Relaxed crystal structures

Cu2HgGeTe3S (Cm), relaxed in HSE06:
{"group": "Cm", "cell": {"a": 8.491, "b": 8.572, "c": 7.145, "beta": 125.5}, "sites": [["Cu", "4b", 0, 0.2224, 0], ["Hg", "2a", 0.4923, 0, 0.4716], ["Ge", "2a", 0.0064, 0, 0.461], ["Te", "2a", 0.6275, 0, 0.1891], ["Te", "4b", 0.1286, 0.2329, 0.7472], ["S", "2a", 0.1022, 0, 0.2227]]}

AgCuZnGeTe4 (I-4), relaxed in HSE06:
{"group": "I-4", "cell": {"a": 6.132, "c": 12.394}, "sites": [["Ag", "2a", 0, 0, 0], ["Cu", "2b", 0, 0, 0.5], ["Zn", "2c", 0, 0.5, 0.25], ["Ge", "2d", 0, 0.5, 0.75], ["Te", "8g", 0.2326, 0.2435, 0.6254]]}

AgCuZnGeS4 (I-4), relaxed in HSE06:
{"group": "I-4", "cell": {"a": 5.371, "c": 11.255}, "sites": [["Ag", "2a", 0, 0, 0], ["Cu", "2b", 0, 0, 0.5], ["Zn", "2c", 0, 0.5, 0.25], ["Ge", "2d", 0, 0.5, 0.75], ["S", "8g", 0.223, 0.2454, 0.6334]]}

Cu2BeGeTe4 (I-42m), relaxed in HSE06:
{"group": "I-42m", "cell": {"a": 5.844, "c": 12.057}, "sites": [["Be", "2a", 0, 0, 0], ["Ge", "2b", 0, 0, 0.5], ["Cu", "4d", 0, 0.5, 0.25], ["Te", "8i", 0.2386, 0.2386, 0.1247]]}

Cu2CdGeTe3Se (Cm), relaxed in HSE06:
{"group": "Cm", "cell": {"a": 8.606, "b": 8.649, "c": 7.261, "beta": 125.65}, "sites": [["Cu", "4b", 0, 0.2365, 0], ["Cd", "2a", 0.4854, 0, 0.4784], ["Ge", "2a", 0.0045, 0, 0.4818], ["Te", "2a", 0.6306, 0, 0.2109], ["Te", "4b", 0.1319, 0.2347, 0.758], ["Se", "2a", 0.0996, 0, 0.2269]]}

CuGeAsSe (R3m), relaxed in HSE06:
{"group": "R3m", "cell": {"a": 3.956, "c": 19.411}, "sites": [["Cu", "3a", 0, 0, 0], ["Ge", "3a", 0, 0, 0.4897], ["As", "3a", 0, 0, 0.8765], ["Se", "3a", 0, 0, 0.3691]]}

AgCuZnGeTe4 (I-4), relaxed in HSE06:
{"group": "I-4", "cell": {"a": 6.239, "c": 11.953}, "sites": [["Cu", "2a", 0, 0, 0], ["Zn", "2b", 0, 0, 0.5], ["Ag", "2c", 0, 0.5, 0.25], ["Ge", "2d", 0, 0.5, 0.75], ["Te", "8g", 0.267, 0.2422, 0.3804]]}
